Relaxed surfaces of LuOBr (P4/nmm)

Miller indices refer to the conventional cell with roughly a = 3.8 Å, c = 8.4 Å. A slab's termination, or an adsorbate's site, needn't be the most stable one. Unless it was free, the lattice is the bulk crystal's, which may come from another functional.

A (001) slab (4 Br, 4 Lu and 4 O atoms), relaxed in r2SCAN+rVV10:
12
Lattice="3.7431 0 0 0 3.7431 0 0 0 29.0141" pbc="T T F"
Br 2.807 2.807 7.604
Lu 0.936 0.936 9.25
O 2.807 0.936 10.357
O 0.936 2.807 10.357
Lu 2.807 2.807 11.464
Br 0.936 0.936 13.095
Br 2.807 2.807 15.919
Lu 0.936 0.936 17.55
O 2.807 0.936 18.657
O 0.936 2.807 18.657
Lu 2.807 2.807 19.764
Br 0.936 0.936 21.411

A (001) slab (6 Br, 6 Lu and 6 O atoms), relaxed in r2SCAN+rVV10 with the first 6 atoms held:
18
Lattice="3.7431 0 0 0 3.7431 0 0 0 37.3121" pbc="T T F"
Br 2.807 2.807 15.918
Lu 0.936 0.936 17.549
O 2.807 0.936 18.656
O 0.936 2.807 18.656
Lu 2.807 2.807 19.763
Br 0.936 0.936 21.394
Br 2.807 2.807 7.604
Lu 0.936 0.936 9.25
O 2.807 0.936 10.357
O 0.936 2.807 10.357
Lu 2.807 2.807 11.464
Br 0.936 0.936 13.095
Br 2.807 2.807 24.217
Lu 0.936 0.936 25.848
O 2.807 0.936 26.955
O 0.936 2.807 26.955
Lu 2.807 2.807 28.062
Br 0.936 0.936 29.709
